Relaxed point defects in HfZrO4 (P21/c)

Each is one defect in a periodic cell, named by the atoms that it adds and removes. Nearby atoms may have rearranged, and its site needn't be the most stable one. Unless it was free, the lattice is the bulk crystal's, which may come from another functional.

Ti in place of one Hf atom (Hf11O48TiZr12, charge -1, atomic moments summing to 0.9 μB), loosely relaxed in r2SCAN:
72
Lattice="0 -9.7062 0 8.0763 -4.8531 -5.3796 9.4262 0 5.397" pbc="T T T"
Ti 8.068 -4.857 -5.375
O 6.879 -6.289 -4.557
O 6.84 -11.161 -4.536
O 8.175 -13.588 -3.506
O 11.114 -13.065 -3.484
O 8.188 -8.741 -3.532
O 5.29 -8.2 -3.507
O 11.119 -8.216 -3.493
O 5.262 -3.346 -3.487
Hf 6.961 -12.15 -2.699
Zr 4.064 -9.716 -2.688
Zr 9.878 -9.711 -2.685
Hf 6.962 -7.256 -2.707
Hf 12.778 -7.27 -2.678
Zr 9.823 -4.847 -2.743
O 8.627 -11.195 -1.878
O 8.63 -6.347 -1.876
O 5.728 -5.806 -1.856
O 5.74 -10.655 -1.845
O 11.569 -10.657 -1.846
O 11.56 -5.816 -1.844
O 15.805 -13.614 -0.797
O 12.883 -13.084 -0.832
O 4.16 -8.776 -0.8
O 9.999 -8.77 -0.799
O 15.834 -8.764 -0.798
O 7.061 -8.228 -0.846
O 12.906 -8.228 -0.822
O 4.153 -3.924 -0.804
O 9.983 -3.924 -0.8
O 7.051 -3.379 -0.829
Zr 14.604 -12.161 0.006
Zr 8.75 -12.132 0.007
Hf 5.855 -9.703 0.023
Hf 11.683 -9.706 0.011
Zr 2.885 -7.319 0.004
Zr 8.755 -7.276 0.008
Zr 14.612 -7.243 0.012
Hf 5.814 -4.854 0
Hf 11.645 -4.852 -0.011
Zr 2.9 -2.396 0.01
O 10.451 -11.178 0.841
O 7.517 -10.633 0.814
O 13.348 -10.63 0.818
O 4.597 -6.327 0.836
O 1.667 -5.791 0.811
O 7.502 -5.785 0.812
O 13.342 -5.778 0.815
O 4.62 -1.47 0.845
O 1.693 -0.94 0.808
O 10.443 -6.329 0.86
O 11.776 -8.753 1.867
O 5.943 -8.741 1.858
O 8.87 -8.211 1.888
O 5.934 -3.9 1.859
O 11.766 -3.903 1.857
O 8.875 -3.362 1.89
Hf 4.721 -7.286 2.685
Hf 10.535 -7.308 2.725
Zr 7.626 -4.848 2.699
Zr 13.44 -4.844 2.709
Hf 10.539 -2.408 2.712
Zr 7.682 -9.711 2.759
O 12.238 -11.211 3.499
O 12.209 -6.359 3.519
O 6.381 -6.34 3.506
O 9.313 -5.815 3.544
O 6.386 -1.492 3.499
O 9.326 -0.971 3.516
O 10.662 -3.395 4.548
O 10.628 -8.261 4.568
Hf 9.426 -4.852 5.395

Ti in place of one Hf atom (Hf23O96TiZr24), relaxed in r2SCAN:
144
Lattice="4.4843 4.8531 -10.7708 -11.6684 4.8531 -0.0116 7.184 4.8531 10.7824" pbc="T T T"
Ti 4.468 4.852 -10.761
O -5.574 8.798 -10.032
O -2.59 8.249 -9.938
O 4.554 5.788 -9.005
O 1.674 6.359 -8.877
Zr 0.438 4.856 -8.078
Hf -2.48 7.288 -8.087
Hf 3.361 7.27 -8.086
Zr -5.415 9.707 -8.134
O -6.627 8.222 -7.288
O -0.802 8.214 -7.278
O -3.715 8.758 -7.266
O 2.135 3.899 -7.243
O 0.56 5.78 -6.186
O -2.374 6.329 -6.232
O 3.469 6.306 -6.237
O -5.281 10.636 -6.224
Hf 2.233 4.843 -5.382
Hf -3.592 4.854 -5.391
Zr -6.511 7.282 -5.399
Zr -0.68 7.285 -5.389
Zr 5.155 7.269 -5.384
Hf -3.603 9.715 -5.412
O -1.915 3.924 -4.583
O 3.913 3.919 -4.574
O -4.818 8.24 -4.558
O -1.924 8.783 -4.593
O 3.916 8.774 -4.576
O 1.016 3.372 -4.531
O 1.015 8.238 -4.546
O 6.848 8.228 -4.538
O -3.487 5.808 -3.536
O 2.344 5.808 -3.532
O 5.276 6.34 -3.495
O -6.385 6.352 -3.511
O -0.556 6.35 -3.501
O -3.497 10.666 -3.547
O 2.341 10.67 -3.533
O -0.558 11.22 -3.492
Hf 1.108 2.399 -2.669
Zr 4.027 4.843 -2.684
Zr -1.791 4.852 -2.694
Hf -4.71 7.285 -2.702
Hf 1.118 7.282 -2.693
Hf 6.946 7.274 -2.681
Zr -1.804 9.714 -2.705
Zr 4.03 9.715 -2.685
O -3.019 3.341 -1.887
O 2.781 3.34 -1.872
O -5.926 3.895 -1.86
O -3.039 8.217 -1.891
O 2.793 8.213 -1.883
O 8.63 8.215 -1.882
O -5.939 8.752 -1.861
O -0.111 8.751 -1.86
O -0.104 3.892 -1.846
O 5.723 8.75 -1.846
O 1.189 1.427 -0.814
O -7.509 5.78 -0.815
O -1.671 5.786 -0.809
O 4.16 5.786 -0.804
O -4.608 6.326 -0.848
O 1.225 6.323 -0.839
O 7.068 6.327 -0.827
O -1.672 10.646 -0.814
O 4.159 10.645 -0.797
O 1.235 11.165 -0.849
Zr -2.904 2.418 0.003
Hf -5.83 4.854 -0.009
Hf 0.002 4.853 0.007
Hf 5.832 4.851 0.007
Zr -8.779 7.251 -0.002
Zr -2.915 7.281 -0.004
Zr 2.916 7.28 0.004
Zr 8.768 7.302 -0.001
Hf -0.002 9.709 -0.007
Hf 5.83 9.706 0.008
Zr 2.9 12.148 0.001
O -1.235 3.396 0.849
O -4.156 3.913 0.798
O 1.672 3.916 0.814
O -7.069 8.233 0.827
O -1.224 8.238 0.838
O 4.609 8.234 0.849
O -4.159 8.776 0.804
O 1.672 8.774 0.808
O 7.511 8.779 0.816
O -1.186 13.136 0.812
O -5.723 5.811 1.846
O 0.104 10.67 1.845
O 0.112 5.811 1.859
O 5.939 5.809 1.861
O -8.632 6.346 1.885
O -2.793 6.348 1.883
O 3.039 6.344 1.891
O 5.927 10.664 1.86
O -2.781 11.222 1.871
O 3.023 11.217 1.889
Zr -4.032 4.848 2.688
Zr 1.804 4.847 2.704
Hf -6.947 7.289 2.68
Hf -1.118 7.279 2.692
Hf 4.711 7.276 2.704
Zr -4.028 9.717 2.684
Zr 1.792 9.708 2.694
Hf -1.108 12.156 2.675
O 0.557 3.339 3.49
O -2.341 3.89 3.532
O 3.497 3.896 3.548
O -5.275 8.221 3.495
O 0.556 8.21 3.501
O 6.385 8.21 3.511
O -2.343 8.753 3.53
O 3.487 8.752 3.536
O -6.849 6.332 4.537
O -1.014 6.323 4.545
O -1.017 11.188 4.529
O -3.915 5.786 4.576
O 1.923 5.778 4.593
O 4.817 6.32 4.559
O -3.913 10.643 4.574
O 1.915 10.638 4.583
Hf 3.602 4.848 5.413
Hf -2.241 4.853 5.386
Zr -5.156 7.288 5.383
Zr 0.68 7.277 5.388
Zr 6.511 7.279 5.399
Hf -2.235 9.716 5.382
O 5.28 3.924 6.226
O 2.375 8.23 6.233
O -3.47 8.254 6.235
O -0.561 8.78 6.185
O -2.134 10.661 7.241
O 3.714 5.801 7.266
O 0.803 6.347 7.277
O 6.624 6.339 7.289
Zr 5.421 4.845 8.13
Hf -3.366 7.293 8.087
Hf 2.483 7.27 8.086
Zr -0.438 9.703 8.078
O -1.675 8.2 8.877
O -4.56 8.768 8.998
O 2.593 6.31 9.94
O 5.582 5.758 10.042

Ti in place of one Hf atom (Hf23O96TiZr24, charge +2), relaxed in r2SCAN:
144
Lattice="4.4843 4.8531 -10.7708 -11.6684 4.8531 -0.0116 7.184 4.8531 10.7824" pbc="T T T"
O -5.497 8.851 -10.1
O -2.562 8.235 -9.934
O 4.303 5.425 -8.962
O 1.636 6.355 -8.894
Hf -2.43 7.24 -8.101
Zr -5.273 9.57 -8.13
Hf 3.23 7.319 -8.043
O -0.793 8.216 -7.28
O 2.106 3.875 -7.172
O -6.564 8.199 -7.232
O -3.657 8.738 -7.246
O -5.261 10.605 -6.262
O 0.562 5.796 -6.201
O -2.362 6.326 -6.231
O 3.441 6.312 -6.238
Zr 5.151 7.24 -5.457
Hf -3.589 4.859 -5.388
Hf 2.214 4.868 -5.352
Zr -0.677 7.288 -5.386
Hf -3.592 9.721 -5.375
Zr -6.474 7.298 -5.333
O -1.919 3.919 -4.577
O 3.902 3.927 -4.567
O 6.839 8.229 -4.602
O -1.915 8.793 -4.576
O 3.929 8.768 -4.621
O 0.988 3.391 -4.531
O 1.017 8.247 -4.545
O -4.803 8.258 -4.522
O -3.486 5.815 -3.529
O 2.338 5.817 -3.509
O 5.285 6.34 -3.539
O -6.365 6.355 -3.477
O -0.554 6.358 -3.497
O -3.477 10.683 -3.547
O 2.358 10.653 -3.536
O -0.548 11.224 -3.501
Hf 6.941 7.311 -2.794
Hf 1.114 2.454 -2.723
Zr -7.625 4.858 -2.704
Zr -1.794 4.863 -2.694
Zr 4.036 4.864 -2.688
Hf -4.691 7.287 -2.665
Hf 1.115 7.297 -2.686
Zr -1.777 9.716 -2.699
Zr 4.069 9.677 -2.715
Hf 1.159 12.087 -2.703
O -3.021 3.337 -1.899
O 2.79 3.346 -1.886
O -5.93 3.892 -1.858
O -3.026 8.239 -1.875
O 2.802 8.215 -1.886
O 8.614 8.189 -1.855
O 5.748 8.746 -1.87
O -0.106 3.892 -1.846
O -5.956 8.741 -1.841
O -0.105 8.781 -1.845
O 6.975 6.292 -0.907
O 1.207 1.474 -0.812
O -7.507 5.78 -0.808
O -1.681 5.78 -0.797
O 4.14 5.774 -0.792
O -4.603 6.342 -0.82
O 1.208 6.341 -0.832
O 4.186 10.641 -0.825
O -1.662 10.715 -0.794
O 1.25 11.172 -0.847
Zr 8.516 7.133 -0.057
Zr -2.885 2.415 -0.019
Hf -5.819 4.841 -0.015
Hf 5.78 4.811 0.029
Hf 0.002 4.856 0
Zr -8.721 7.298 -0.015
Zr -2.901 7.291 0.007
Zr 2.9 7.292 0.006
Hf 0 9.731 0.015
Hf 5.844 9.706 -0.01
Zr 2.941 12.135 -0.025
O -4.132 3.929 0.798
O 1.691 3.935 0.783
O 4.613 8.237 0.827
O -1.219 8.258 0.847
O -4.129 8.841 0.785
O 1.67 8.801 0.826
O 7.541 8.76 0.798
O -1.19 3.338 0.854
O -7.063 8.219 0.858
O 10.81 9.02 1.374
O -5.759 5.806 1.847
O 5.974 5.853 1.835
O 0.1 10.756 1.831
O -2.715 11.313 1.847
O 0.093 5.802 1.862
O 3.04 6.34 1.887
O -8.691 6.357 1.882
O -2.808 6.374 1.896
O 5.938 10.629 1.851
O 3.016 11.253 1.891
Zr 1.786 4.846 2.68
Zr -4.081 4.89 2.683
Hf -6.982 7.263 2.721
Hf -1.118 7.292 2.698
Hf 4.7 7.301 2.684
Zr -4.028 9.728 2.69
Zr 1.787 9.74 2.707
Zr 7.636 9.675 2.713
Hf -1.094 12.149 2.823
O 0.548 3.253 3.393
O -2.371 3.902 3.531
O 3.48 3.893 3.534
O -5.287 8.238 3.474
O 0.546 8.238 3.499
O 6.376 8.21 3.513
O -2.341 8.784 3.529
O 3.482 8.776 3.521
O -1.024 6.334 4.545
O 4.806 6.324 4.537
O -3.918 5.803 4.578
O 1.899 5.768 4.569
O -6.844 6.333 4.552
O 1.916 10.645 4.605
O -3.903 10.659 4.567
O -1.004 11.202 4.576
Hf -2.245 4.866 5.393
Hf 3.593 4.866 5.368
Zr -5.15 7.308 5.384
Zr 0.68 7.288 5.382
Zr 6.483 7.271 5.397
Hf -2.248 9.704 5.405
O 5.258 3.925 6.216
O 2.381 8.225 6.225
O -3.468 8.255 6.244
O -0.56 8.791 6.186
O 3.694 5.787 7.253
O 0.802 6.346 7.265
O 6.633 6.32 7.288
O -2.137 10.671 7.251
Zr 5.348 4.863 8.11
Hf 2.468 7.284 8.082
O -1.675 8.203 8.857
O -4.567 8.727 9.005
O 2.616 6.3 9.929
O 5.629 5.759 9.995
Ti -4.332 9.758 10.528

Mn in place of one Hf atom (Hf11MnO48Zr12, charge +3), loosely relaxed in r2SCAN:
72
Lattice="0 -9.7062 0 8.0763 -4.8531 -5.3796 9.4262 0 5.397" pbc="T T T"
Mn 7.929 -4.997 -5.273
O 6.919 -6.226 -4.582
O 6.865 -11.192 -4.546
O 8.065 -13.701 -3.828
O 11.102 -13.104 -3.498
O 8.171 -8.736 -3.534
O 5.303 -8.17 -3.508
O 11.081 -8.142 -3.499
O 5.279 -3.359 -3.498
Hf 6.882 -12.067 -2.655
Zr 9.877 -9.707 -2.69
Zr 4.06 -4.91 -2.694
Zr 9.927 -4.883 -2.681
Hf 6.958 -7.347 -2.597
O 8.633 -11.237 -1.912
O 8.63 -6.331 -1.916
O 5.753 -5.811 -1.871
O 11.547 -5.799 -1.871
O 11.566 -10.673 -1.841
O 5.731 -10.637 -1.849
O 12.871 -8.231 -0.871
O 7.082 -3.41 -0.884
O 12.944 -13.117 -0.823
O 9.987 -8.772 -0.799
O 15.832 -8.759 -0.775
O 4.195 -8.742 -0.802
O 7.082 -8.229 -0.803
O 4.171 -3.92 -0.81
O 9.996 -3.94 -0.844
O 16.076 -13.719 -0.574
Zr 2.944 -2.482 -0.055
Hf 5.818 -9.679 0.024
Hf 11.627 -9.71 0.01
Zr 14.484 -7.365 -0.013
Zr 2.864 -7.297 0.008
Zr 8.815 -7.243 0.033
Hf 0.008 -4.855 -0.005
Hf 5.846 -4.893 0.013
Hf 11.686 -4.863 0.017
Zr 8.75 -2.452 -0.011
Zr 14.531 -12.071 0.06
O 1.421 -0.877 0.614
O 7.507 -10.647 0.844
O 13.357 -10.609 0.824
O 1.691 -5.754 0.809
O 7.542 -5.764 0.814
O 13.364 -5.785 0.807
O 4.552 -1.418 0.83
O 10.42 -11.153 0.881
O 4.636 -6.345 0.854
O 10.465 -6.32 0.86
O 11.781 -8.727 1.839
O 5.94 -3.876 1.833
O 5.982 -8.781 1.907
O 8.875 -8.238 1.924
O 11.784 -3.886 1.855
O 8.864 -3.294 1.931
Hf 4.726 -2.418 2.639
Zr 7.647 -9.74 2.662
Zr 13.416 -9.631 2.735
Hf 4.725 -7.269 2.697
Zr 7.64 -4.847 2.704
Hf 10.599 -2.465 2.684
Hf 10.536 -7.301 2.768
O 12.227 -11.179 3.506
O 6.42 -6.38 3.512
O 12.224 -6.357 3.516
O 9.322 -5.789 3.536
O 6.414 -1.478 3.531
O 9.407 -0.9 3.843
O 10.661 -3.384 4.542
O 10.657 -8.247 4.574

Mn in place of one Hf atom (Hf11MnO48Zr12, charge +1, atomic moments summing to 2.1 μB), loosely relaxed in r2SCAN:
72
Lattice="0 -9.7062 0 8.0763 -4.8531 -5.3796 9.4262 0 5.397" pbc="T T T"
Hf 8.076 -9.707 -5.378
Mn 8.069 -4.858 -5.374
O 6.926 -6.234 -4.583
O 6.839 -11.165 -4.529
O 8.137 -13.64 -3.653
O 11.12 -13.081 -3.481
O 8.191 -8.736 -3.532
O 5.316 -8.175 -3.524
O 11.095 -8.188 -3.496
O 5.255 -3.355 -3.475
Hf 6.956 -12.154 -2.698
Zr 4.079 -9.701 -2.702
Zr 9.878 -9.712 -2.686
Hf 12.776 -7.273 -2.687
Hf 6.977 -7.242 -2.709
Zr 9.837 -4.852 -2.74
O 8.64 -11.228 -1.896
O 8.635 -6.33 -1.875
O 5.716 -5.803 -1.859
O 11.531 -5.813 -1.859
O 5.758 -10.668 -1.844
O 11.58 -10.659 -1.841
O 7.062 -8.22 -0.859
O 12.911 -13.119 -0.832
O 4.171 -8.782 -0.808
O 10.003 -8.777 -0.798
O 15.837 -8.76 -0.793
O 12.913 -8.212 -0.819
O 4.144 -3.914 -0.792
O 9.981 -3.926 -0.817
O 7.066 -3.406 -0.848
O 15.929 -13.674 -0.701
Zr 14.604 -12.167 0.022
Hf 5.863 -9.696 0.018
Hf 11.689 -9.701 0.015
Zr 2.887 -7.326 0.013
Zr 8.755 -7.28 0.01
Zr 14.608 -7.239 -0.002
Hf 5.814 -4.863 0.005
Hf 11.645 -4.863 0.002
Zr 2.898 -2.395 -0.005
Zr 8.753 -2.43 0.007
O 1.575 -0.894 0.725
O 7.527 -10.635 0.836
O 13.363 -10.647 0.81
O 4.593 -6.348 0.837
O 1.669 -5.8 0.81
O 7.504 -5.784 0.816
O 13.336 -5.779 0.826
O 4.595 -1.443 0.849
O 10.441 -11.156 0.866
O 10.442 -6.34 0.874
O 11.791 -8.756 1.877
O 5.972 -8.746 1.875
O 8.873 -8.227 1.897
O 5.926 -3.901 1.859
O 11.748 -3.892 1.861
O 8.867 -3.335 1.913
Hf 4.731 -7.287 2.701
Hf 10.533 -7.319 2.735
Zr 7.629 -4.851 2.704
Zr 13.425 -4.858 2.721
Hf 10.549 -2.406 2.718
Zr 7.672 -9.712 2.753
O 12.251 -11.203 3.493
O 6.411 -6.374 3.513
O 12.194 -6.38 3.539
O 9.316 -5.823 3.549
O 6.383 -1.476 3.496
O 9.361 -0.928 3.668
O 10.666 -3.397 4.547
O 10.58 -8.321 4.6

Mn in place of one Hf atom (Hf11MnO48Zr12, charge -3, atomic moments summing to 2.1 μB), loosely relaxed in r2SCAN:
72
Lattice="0 -9.7062 0 8.0763 -4.8531 -5.3796 9.4262 0 5.397" pbc="T T T"
O 6.841 -11.147 -4.529
O 6.806 -6.353 -4.495
O 8.194 -13.548 -3.454
O 11.152 -13.09 -3.477
O 8.186 -8.748 -3.527
O 5.281 -8.241 -3.49
O 11.133 -8.225 -3.487
O 5.287 -3.355 -3.486
Zr 9.8 -4.855 -2.78
Hf 6.965 -12.146 -2.695
Zr 4.065 -9.729 -2.68
Zr 9.876 -9.706 -2.679
Hf 6.944 -7.265 -2.704
Hf 12.785 -7.272 -2.654
O 8.613 -11.167 -1.863
O 8.619 -6.356 -1.874
O 5.733 -10.661 -1.83
O 11.568 -10.665 -1.847
O 5.726 -5.811 -1.836
O 11.559 -5.824 -1.84
O 15.82 -13.622 -0.777
O 12.886 -13.089 -0.839
O 4.172 -8.783 -0.795
O 10.006 -8.771 -0.793
O 15.843 -8.762 -0.805
O 7.065 -8.251 -0.827
O 12.899 -8.254 -0.832
O 4.17 -3.903 -0.811
O 9.993 -3.911 -0.816
O 7.051 -3.382 -0.828
Zr 14.614 -12.171 0.001
Mn 0.006 -9.702 0.001
Hf 5.865 -9.713 0.042
Hf 11.696 -9.712 0.016
Zr 2.865 -7.34 -0.005
Zr 8.749 -7.284 0.009
Zr 14.632 -7.232 0.027
Hf 0.001 -4.854 0
Hf 5.806 -4.852 0.002
Hf 11.642 -4.85 -0.026
Zr 2.892 -2.391 0.014
Zr 8.751 -2.432 0.006
O 10.454 -11.181 0.844
O 13.339 -10.655 0.824
O 7.514 -10.647 0.834
O 10.431 -6.307 0.84
O 1.659 -5.805 0.827
O 7.495 -5.795 0.814
O 13.329 -5.787 0.816
O 1.676 -0.935 0.786
O 4.604 -6.304 0.855
O 4.617 -1.464 0.869
O 5.95 -8.735 1.858
O 11.785 -8.745 1.851
O 8.89 -8.206 1.897
O 5.938 -3.893 1.863
O 11.768 -3.903 1.85
O 8.896 -3.393 1.879
Hf 4.728 -7.282 2.676
Hf 10.569 -7.288 2.723
Zr 7.628 -4.85 2.694
Zr 13.438 -4.834 2.697
Hf 10.541 -2.414 2.716
Zr 7.706 -9.705 2.79
O 12.216 -11.204 3.498
O 6.385 -6.334 3.509
O 12.23 -6.321 3.508
O 9.325 -5.807 3.542
O 6.372 -1.481 3.51
O 9.303 -1.018 3.471
O 10.688 -8.213 4.503
O 10.66 -3.415 4.545

Mn in place of one Hf atom (Hf11MnO48Zr12, charge -2, atomic moments summing to 4.8 μB), loosely relaxed in r2SCAN:
72
Lattice="0 -9.7062 0 8.0763 -4.8531 -5.3796 9.4262 0 5.397" pbc="T T T"
O 6.85 -11.167 -4.536
O 6.823 -6.36 -4.516
O 11.12 -13.057 -3.484
O 8.186 -8.752 -3.526
O 5.273 -8.222 -3.487
O 11.132 -8.235 -3.487
O 5.279 -3.352 -3.491
O 8.204 -13.562 -3.42
Hf 6.974 -12.158 -2.696
Zr 4.057 -9.72 -2.687
Zr 9.878 -9.708 -2.68
Hf 6.956 -7.258 -2.709
Hf 12.784 -7.276 -2.662
Zr 9.825 -4.848 -2.735
O 8.624 -11.175 -1.861
O 8.63 -6.36 -1.87
O 5.73 -10.66 -1.842
O 11.564 -10.662 -1.848
O 5.731 -5.807 -1.841
O 11.573 -5.818 -1.834
O 15.746 -13.597 -0.842
O 12.868 -13.072 -0.831
O 4.168 -8.781 -0.794
O 10.005 -8.772 -0.795
O 15.833 -8.778 -0.795
O 7.065 -8.242 -0.83
O 12.9 -8.246 -0.827
O 4.161 -3.924 -0.809
O 9.986 -3.922 -0.792
O 7.045 -3.369 -0.81
Zr 14.61 -12.172 -0.004
Hf 5.856 -9.713 0.021
Hf 11.693 -9.711 0.01
Zr 2.871 -7.327 -0.006
Zr 8.753 -7.28 0.009
Zr 14.634 -7.234 0.023
Hf 0.002 -4.854 0
Hf 5.812 -4.85 0.008
Hf 11.648 -4.848 -0.004
Zr 2.895 -2.389 0.021
Zr 8.753 -2.427 0.009
Mn 0.001 -0.001 0
O 10.462 -11.192 0.828
O 7.519 -10.639 0.81
O 13.345 -10.637 0.827
O 4.605 -6.315 0.845
O 10.44 -6.319 0.848
O 1.672 -5.783 0.814
O 7.501 -5.789 0.813
O 13.337 -5.78 0.812
O 4.637 -1.489 0.849
O 1.759 -0.964 0.861
O 11.774 -8.754 1.859
O 5.933 -8.744 1.852
O 8.875 -8.2 1.888
O 5.942 -3.899 1.866
O 11.776 -3.901 1.86
O 8.882 -3.387 1.88
Hf 4.721 -7.285 2.679
Hf 10.549 -7.303 2.727
Zr 7.628 -4.853 2.699
Zr 13.448 -4.841 2.705
Hf 10.531 -2.404 2.714
Zr 7.681 -9.713 2.753
O 9.301 -0.999 3.438
O 12.226 -11.209 3.509
O 6.373 -6.326 3.505
O 12.232 -6.339 3.505
O 9.32 -5.809 3.544
O 6.385 -1.504 3.501
O 10.682 -8.201 4.534
O 10.655 -3.394 4.554

Mn in place of one Hf atom (Hf11MnO48Zr12, charge +2, atomic moments summing to 1.2 μB), loosely relaxed in r2SCAN:
72
Lattice="0 -9.7062 0 8.0763 -4.8531 -5.3796 9.4262 0 5.397" pbc="T T T"
O 6.932 -6.223 -4.596
O 6.84 -11.163 -4.536
O 8.134 -13.644 -3.664
O 11.118 -13.095 -3.486
O 8.185 -8.734 -3.533
O 5.313 -8.167 -3.527
O 11.087 -8.176 -3.507
O 5.256 -3.364 -3.493
Hf 6.937 -12.145 -2.702
Zr 4.057 -9.678 -2.694
Zr 9.869 -9.71 -2.69
Hf 6.975 -7.265 -2.691
Zr 9.837 -4.821 -2.687
O 8.636 -11.232 -1.904
O 8.639 -6.339 -1.892
O 5.73 -5.806 -1.865
O 11.523 -5.807 -1.861
O 5.744 -10.661 -1.843
O 11.576 -10.665 -1.842
O 7.071 -3.403 -0.852
O 12.928 -13.12 -0.83
O 4.174 -8.768 -0.81
O 9.992 -8.776 -0.801
O 15.831 -8.755 -0.795
O 7.066 -8.222 -0.846
O 12.892 -8.216 -0.834
O 4.156 -3.918 -0.804
O 9.986 -3.918 -0.815
O 15.993 -13.669 -0.672
Zr 8.745 -12.13 0.004
Zr 14.572 -12.119 0.045
Hf 5.846 -9.688 0.009
Hf 11.664 -9.698 0.009
Zr 2.883 -7.316 0.023
Zr 8.765 -7.27 0.01
Zr 14.583 -7.269 -0.014
Hf 5.828 -4.872 0.005
Hf 11.663 -4.865 0.006
Mn 17.467 -4.893 0.034
Zr 2.937 -2.438 -0.041
O 1.522 -0.869 0.676
O 7.519 -10.633 0.834
O 13.355 -10.63 0.808
O 4.604 -6.343 0.842
O 1.671 -5.79 0.809
O 7.511 -5.78 0.813
O 13.341 -5.785 0.819
O 4.577 -1.435 0.843
O 10.43 -11.148 0.874
O 10.446 -6.335 0.868
O 5.975 -8.752 1.877
O 11.783 -8.745 1.867
O 8.863 -8.224 1.902
O 5.924 -3.891 1.855
O 11.754 -3.896 1.86
O 8.862 -3.323 1.912
Zr 7.664 -9.731 2.711
Hf 4.734 -7.285 2.697
Hf 10.52 -7.31 2.736
Zr 13.446 -4.885 2.707
Zr 7.631 -4.843 2.703
Hf 4.691 -2.412 2.683
Hf 10.557 -2.416 2.716
O 12.243 -11.19 3.495
O 6.411 -6.373 3.511
O 12.194 -6.383 3.537
O 9.317 -5.81 3.543
O 6.376 -1.464 3.506
O 9.359 -0.92 3.683
O 10.587 -8.318 4.601
O 10.666 -3.387 4.554
Hf 9.425 -4.85 5.396

Mn in place of one Hf atom (Hf23MnO96Zr24, charge -1, atomic moments summing to 3.9 μB), relaxed in r2SCAN:
144
Lattice="4.4843 4.8531 -10.7708 -11.6684 4.8531 -0.0116 7.184 4.8531 10.7824" pbc="T T T"
O -5.594 8.806 -10.045
O -2.598 8.251 -9.94
O 4.561 5.799 -8.97
O 1.676 6.358 -8.876
Zr -5.449 9.716 -8.157
Hf -2.491 7.295 -8.086
Hf 3.377 7.257 -8.091
O -6.633 8.207 -7.292
O -0.806 8.214 -7.28
O -3.718 8.756 -7.266
O 2.127 3.898 -7.233
O 0.561 5.792 -6.193
O -2.376 6.33 -6.233
O 3.471 6.319 -6.231
O -5.288 10.638 -6.225
Hf -3.592 4.853 -5.391
Hf 2.233 4.852 -5.384
Zr -6.52 7.282 -5.408
Zr -0.683 7.287 -5.391
Zr 5.165 7.279 -5.381
Hf -3.616 9.712 -5.425
O 1.016 3.387 -4.551
O -1.916 3.925 -4.584
O 3.917 3.928 -4.583
O -4.821 8.236 -4.558
O -1.93 8.78 -4.596
O 3.916 8.778 -4.573
O 1.011 8.24 -4.546
O 6.856 8.235 -4.538
O -3.488 5.806 -3.536
O 2.346 5.819 -3.534
O -6.386 6.347 -3.514
O -0.558 6.352 -3.504
O 5.283 6.352 -3.498
O -3.5 10.665 -3.549
O 2.34 10.669 -3.534
O -0.558 11.209 -3.494
Hf 1.13 2.412 -2.663
Zr -7.623 4.853 -2.7
Zr -1.789 4.851 -2.693
Zr 4.038 4.855 -2.691
Hf -4.717 7.282 -2.707
Hf 1.117 7.284 -2.693
Hf 6.956 7.28 -2.67
Zr -1.813 9.714 -2.708
Zr 4.024 9.723 -2.681
O -3.013 3.337 -1.888
O 2.811 3.375 -1.895
O -5.924 3.889 -1.861
O -0.098 3.91 -1.855
O -3.04 8.208 -1.895
O 2.789 8.217 -1.88
O 8.631 8.217 -1.875
O -5.936 8.75 -1.863
O -0.114 8.749 -1.859
O 5.719 8.755 -1.844
O 1.268 1.513 -0.86
O -4.604 6.32 -0.851
O -7.489 5.783 -0.82
O -1.671 5.786 -0.808
O 4.159 5.79 -0.803
O 1.223 6.328 -0.839
O 7.05 6.32 -0.837
O -1.685 10.626 -0.814
O 4.15 10.654 -0.796
O 1.228 11.163 -0.846
Mn 0 0 0
Zr -2.879 2.394 -0.004
Hf -5.822 4.846 -0.009
Hf 0.009 4.85 0.006
Hf 5.834 4.853 0.006
Zr -8.782 7.253 -0.022
Zr -2.917 7.28 -0.006
Zr 2.917 7.28 0.006
Zr 8.783 7.306 0.022
Hf -0.008 9.709 -0.006
Hf 5.822 9.714 0.009
Zr 2.879 12.165 0.004
O -1.228 3.397 0.846
O -4.15 3.905 0.796
O 1.685 3.934 0.814
O -7.05 8.239 0.837
O -1.223 8.231 0.839
O -4.159 8.769 0.803
O 1.671 8.773 0.808
O 7.489 8.777 0.82
O 4.604 8.239 0.851
O -1.268 13.046 0.86
O -5.719 5.804 1.844
O 0.114 5.811 1.859
O 5.936 5.81 1.863
O -8.631 6.342 1.875
O -2.789 6.343 1.88
O 3.04 6.352 1.895
O 0.098 10.649 1.855
O 5.924 10.67 1.861
O -2.811 11.185 1.895
O 3.013 11.222 1.888
Zr -4.024 4.837 2.681
Zr 1.813 4.846 2.708
Hf -6.956 7.28 2.67
Hf -1.117 7.275 2.692
Hf 4.717 7.277 2.707
Zr -4.038 9.705 2.691
Zr 1.789 9.708 2.693
Zr 7.623 9.707 2.7
Hf -1.13 12.148 2.663
O 0.558 3.351 3.494
O -2.34 3.89 3.534
O 3.5 3.895 3.549
O -5.283 8.207 3.498
O 0.558 8.207 3.504
O 6.386 8.213 3.514
O -2.346 8.741 3.534
O 3.488 8.753 3.536
O -6.856 6.324 4.538
O -1.011 6.319 4.546
O -3.916 5.782 4.573
O 1.93 5.779 4.596
O 4.82 6.323 4.558
O -3.917 10.632 4.583
O 1.916 10.634 4.583
O -1.016 11.172 4.551
Hf 3.616 4.847 5.424
Hf -2.242 4.853 5.385
Zr -5.165 7.28 5.381
Zr 0.683 7.272 5.391
Zr 6.519 7.278 5.407
Hf -2.233 9.708 5.384
O 5.288 3.922 6.225
O -3.471 8.24 6.231
O 2.376 8.23 6.233
O -0.561 8.768 6.193
O -2.127 10.661 7.233
O 3.718 5.804 7.266
O 0.806 6.345 7.28
O 6.633 6.352 7.292
Hf -3.377 7.302 8.091
Hf 2.491 7.264 8.085
Zr 5.45 4.843 8.157
O -1.676 8.202 8.875
O -4.561 8.76 8.97
O 2.598 6.308 9.94
O 5.594 5.753 10.045
